Relaxed structures: I41/amd ThSiO4(100) on F-43m CdTe(110)

2 cells of ThSiO4(100) on 3 of CdTe(110), with [001] along [001]; the film is strained by +3.1% and −2.8% in the plane and −0.6% along its normal. The learned potential PET-MAD placed the film on the substrate, for up to three pairs of terminations. DFT then relaxed up to 6 Å on each side of the interface, with the rest of the substrate held and the rest of the film rigid, and the same atoms of each slab alone.

The interface (30 Cd, 96 O, 24 Si, 30 Te and 24 Th atoms), relaxed in r2SCAN+rVV10:
204
Lattice="0 6.5269 0 -13.8457 0 0 0 0 56" pbc="T T F"
Te -9.233 5.041 6.615
Te -4.618 5.041 6.615
Te -0.002 5.041 6.615
Cd -11.542 3.733 7.421
Cd -6.927 3.733 7.421
Cd -2.311 3.733 7.421
Cd -9.231 6.459 9.035
Cd -4.616 6.459 9.035
Cd -0.001 6.459 9.035
Te -11.541 1.579 9.163
Te -6.926 1.579 9.163
Te -2.31 1.579 9.163
Cd -11.538 3.264 11.425
Cd -6.923 3.264 11.425
Cd -2.308 3.264 11.425
Te -9.23 4.895 11.425
Te -4.615 4.895 11.425
Te 0 4.895 11.425
Cd -9.23 0 13.733
Cd -4.615 0 13.733
Cd 0 0 13.733
Te -11.538 1.632 13.733
Te -6.923 1.632 13.733
Te -2.308 1.632 13.733
Cd -11.538 3.264 16.041
Cd -6.923 3.264 16.041
Cd -2.308 3.264 16.041
Te -9.23 4.895 16.041
Te -4.615 4.895 16.041
Te 0 4.895 16.041
Cd -9.23 0 18.348
Cd -4.615 0 18.348
Cd 0 0 18.348
Te -11.538 1.632 18.348
Te -6.923 1.632 18.348
Te -2.308 1.632 18.348
Cd -11.538 3.264 20.656
Cd -6.923 3.264 20.656
Cd -2.308 3.264 20.656
Te -9.23 4.895 20.656
Te -4.615 4.895 20.656
Te 0 4.895 20.656
Cd -9.23 0 22.964
Cd -4.615 0 22.964
Cd 0 0 22.964
Te -11.538 1.632 22.964
Te -6.923 1.632 22.964
Te -2.308 1.632 22.964
Cd -6.969 3.314 25.226
Te -13.841 4.835 25.216
Te -4.625 4.878 25.249
Cd -11.49 3.227 25.28
Cd -2.336 3.26 25.254
Te -9.26 4.922 25.317
Cd -0.03 0.064 27.325
Te -6.962 1.62 27.437
Cd -4.618 6.52 27.508
Te -11.541 1.678 27.587
Te -2.368 1.792 27.633
Cd -9.244 6.259 27.804
O -10.71 5.304 29.408
O -3.969 5.365 29.383
O -7.565 5.734 29.404
O -0.434 5.813 29.403
O -9.631 0.935 30.635
O -5.125 0.947 30.621
Th -7.376 1.348 30.634
Th -0.464 1.381 30.618
Th -10.854 3.156 30.576
Th -3.918 3.184 30.56
O -8.61 3.535 30.636
O -13.088 3.616 30.57
O -6.149 3.621 30.582
O -1.704 3.661 30.647
Si -7.418 4.669 30.603
Si -0.455 4.724 30.599
O -12.094 0.867 30.748
Si -10.839 6.344 30.652
Si -3.914 6.365 30.663
O -2.671 0.89 30.8
O -10.844 5.26 31.89
O -3.952 5.254 31.873
O -7.36 5.715 31.886
O -0.444 5.756 31.882
O -7.366 1.984 32.882
O -0.456 1.992 32.869
O -10.854 2.54 32.867
O -3.933 2.556 32.858
O -12.082 0.391 34.134
O -9.607 0.395 34.108
O -5.158 0.399 34.11
O -2.687 0.4 34.109
Si -10.847 1.469 34.114
Si -3.922 1.479 34.104
Si -7.38 3.045 34.134
Si -0.462 3.045 34.129
O -13.072 4.119 34.139
O -8.618 4.117 34.133
O -1.699 4.119 34.134
Th -10.846 4.7 34.148
Th -3.922 4.705 34.147
Th -7.382 6.325 34.148
Th -0.461 6.33 34.142
O -6.145 4.12 34.155
O -7.387 1.995 35.39
O -0.464 1.995 35.39
O -10.841 2.504 35.39
O -3.918 2.504 35.39
O -10.839 5.258 36.418
O -3.917 5.258 36.418
O -7.383 5.769 36.419
O -0.46 5.769 36.419
O -12.076 0.861 37.672
O -9.607 0.867 37.678
O -5.153 0.861 37.672
O -2.684 0.867 37.678
Th -7.377 1.441 37.676
Th -0.454 1.441 37.676
Th -10.84 3.064 37.675
Th -3.917 3.064 37.675
O -13.068 3.642 37.673
O -8.615 3.635 37.677
O -6.145 3.642 37.673
O -1.692 3.635 37.677
Si -7.38 4.716 37.675
Si -0.458 4.716 37.675
Si -10.84 6.312 37.674
Si -3.918 6.312 37.674
O -10.849 5.259 38.931
O -3.926 5.259 38.931
O -7.38 5.768 38.932
O -0.457 5.768 38.932
O -7.378 1.995 39.959
O -0.455 1.995 39.959
O -10.844 2.505 39.96
O -3.921 2.505 39.96
O -12.077 0.371 41.218
O -9.607 0.378 41.214
O -5.154 0.371 41.218
O -2.684 0.378 41.214
Si -10.842 1.453 41.216
Si -3.919 1.453 41.216
Si -7.379 3.048 41.216
Si -0.456 3.048 41.216
O -13.068 4.13 41.219
O -8.615 4.125 41.213
O -6.146 4.13 41.219
O -1.692 4.125 41.213
Th -10.838 4.705 41.217
Th -3.915 4.705 41.217
Th -7.378 6.327 41.216
Th -0.456 6.327 41.216
O -7.387 1.995 42.473
O -0.464 1.995 42.473
O -10.841 2.504 42.473
O -3.918 2.504 42.473
O -10.839 5.258 43.501
O -3.917 5.258 43.501
O -7.383 5.769 43.501
O -0.46 5.769 43.501
O -12.079 0.844 44.747
O -5.156 0.844 44.747
Th -7.378 1.461 44.744
Th -0.455 1.461 44.744
Th -10.838 3.042 44.744
Th -3.915 3.042 44.744
O -13.063 3.656 44.744
O -6.14 3.656 44.744
O -9.604 0.842 44.753
O -2.681 0.842 44.753
O -8.616 3.657 44.753
O -1.694 3.657 44.753
Si -7.377 4.729 44.765
Si -0.454 4.729 44.765
Si -10.842 6.296 44.766
Si -3.919 6.296 44.766
O -10.844 5.22 46.014
O -3.921 5.22 46.014
O -7.378 5.803 46.014
O -0.455 5.803 46.014
O -7.373 2.074 46.971
O -0.45 2.074 46.971
O -10.842 2.428 46.974
O -3.919 2.428 46.974
Th -10.833 4.551 48.249
Th -3.91 4.551 48.249
Th -7.371 6.474 48.248
Th -0.449 6.474 48.248
O -9.616 0.317 48.338
O -2.693 0.317 48.338
Si -10.835 1.433 48.327
Si -3.912 1.433 48.327
Si -7.373 3.066 48.326
Si -0.45 3.066 48.326
O -13.079 4.185 48.344
O -8.591 4.186 48.342
O -6.156 4.185 48.344
O -1.668 4.186 48.342
O -12.054 0.317 48.35
O -5.131 0.317 48.35
O -7.373 1.901 49.425
O -0.45 1.901 49.425
O -10.833 2.6 49.426
O -3.91 2.6 49.426

The strained slab of I41/amd ThSiO4(100) alone (96 O, 24 Si and 24 Th atoms), relaxed in r2SCAN+rVV10:
144
Lattice="0 6.5269 0 -13.8457 0 0 0 0 33.6" pbc="T T F"
O -10.85 5.188 6.796
O -3.927 5.188 6.796
O -7.389 5.86 6.797
O -0.466 5.86 6.797
O -12.068 0.936 7.871
O -9.634 0.936 7.872
O -5.145 0.936 7.87
O -2.711 0.936 7.872
O -13.095 3.585 7.872
O -8.606 3.585 7.872
O -6.172 3.585 7.872
O -1.683 3.585 7.872
Si -7.389 4.698 7.906
Si -0.466 4.698 7.906
Si -10.851 6.349 7.905
Si -3.928 6.349 7.905
Th -7.389 1.287 7.975
Th -0.466 1.287 7.975
Th -10.851 3.234 7.974
Th -3.928 3.234 7.974
O -10.852 5.365 9.255
O -3.929 5.365 9.255
O -7.389 5.683 9.256
O -0.466 5.683 9.256
O -7.392 1.971 10.221
O -0.47 1.971 10.221
O -10.855 2.55 10.221
O -3.932 2.55 10.221
O -12.095 0.408 11.486
O -9.616 0.407 11.483
O -5.172 0.408 11.486
O -2.693 0.407 11.483
Si -10.855 1.481 11.475
Si -3.932 1.481 11.475
Si -7.394 3.04 11.474
Si -0.472 3.04 11.474
O -13.077 4.112 11.486
O -8.633 4.114 11.482
O -6.154 4.112 11.486
O -1.71 4.114 11.482
Th -10.855 4.728 11.499
Th -3.933 4.728 11.499
Th -7.394 6.32 11.501
Th -0.471 6.32 11.501
O -7.399 2.006 12.745
O -0.476 2.006 12.745
O -10.853 2.515 12.745
O -3.93 2.515 12.745
O -10.851 5.269 13.772
O -3.928 5.269 13.772
O -7.394 5.779 13.773
O -0.471 5.779 13.773
O -12.087 0.872 15.026
O -9.618 0.877 15.033
O -5.165 0.872 15.026
O -2.696 0.877 15.033
Th -7.388 1.452 15.03
Th -0.465 1.452 15.03
Th -10.851 3.074 15.03
Th -3.929 3.074 15.03
O -8.627 3.645 15.032
O -1.704 3.645 15.032
O -13.08 3.652 15.028
O -6.157 3.652 15.028
Si -7.392 4.727 15.03
Si -0.469 4.727 15.03
Si -10.852 6.322 15.029
Si -3.929 6.322 15.029
O -10.86 5.269 16.286
O -3.937 5.269 16.286
O -7.391 5.778 16.286
O -0.468 5.778 16.286
O -7.389 2.005 17.314
O -0.466 2.005 17.314
O -10.855 2.516 17.315
O -3.932 2.516 17.315
O -12.088 0.382 18.573
O -9.618 0.389 18.569
O -5.165 0.382 18.573
O -2.696 0.389 18.569
Si -10.853 1.463 18.571
Si -3.93 1.463 18.571
Si -7.39 3.059 18.57
Si -0.468 3.059 18.57
O -13.08 4.141 18.574
O -8.626 4.135 18.567
O -6.157 4.141 18.574
O -1.703 4.135 18.567
Th -10.85 4.715 18.572
Th -3.927 4.715 18.572
Th -7.39 6.338 18.571
Th -0.467 6.338 18.571
O -7.399 2.006 19.827
O -0.476 2.006 19.827
O -10.853 2.515 19.828
O -3.93 2.515 19.828
O -10.851 5.269 20.855
O -3.928 5.269 20.855
O -7.394 5.779 20.856
O -0.471 5.779 20.856
O -12.09 0.854 22.102
O -9.616 0.852 22.108
O -5.167 0.854 22.102
O -2.693 0.852 22.108
Th -7.389 1.472 22.099
Th -0.466 1.472 22.099
Th -10.849 3.052 22.098
Th -3.926 3.052 22.098
O -13.074 3.667 22.099
O -8.628 3.668 22.107
O -6.151 3.667 22.099
O -1.705 3.668 22.107
Si -7.389 4.74 22.119
Si -0.466 4.74 22.119
Si -10.853 6.306 22.12
Si -3.93 6.306 22.12
O -10.856 5.231 23.369
O -3.933 5.231 23.369
O -7.389 5.814 23.368
O -0.466 5.814 23.368
O -7.384 2.084 24.325
O -0.461 2.084 24.325
O -10.853 2.438 24.329
O -3.93 2.438 24.329
Th -10.844 4.561 25.603
Th -3.922 4.561 25.603
Th -7.383 6.485 25.603
Th -0.46 6.485 25.603
O -12.065 0.328 25.705
O -9.627 0.328 25.693
O -5.142 0.328 25.705
O -2.704 0.328 25.693
Si -10.846 1.444 25.682
Si -3.923 1.444 25.682
Si -7.384 3.077 25.68
Si -0.462 3.077 25.68
O -13.09 4.196 25.699
O -8.603 4.196 25.697
O -6.167 4.196 25.699
O -1.68 4.196 25.697
O -7.385 1.911 26.78
O -0.462 1.911 26.78
O -10.844 2.611 26.781
O -3.921 2.611 26.781
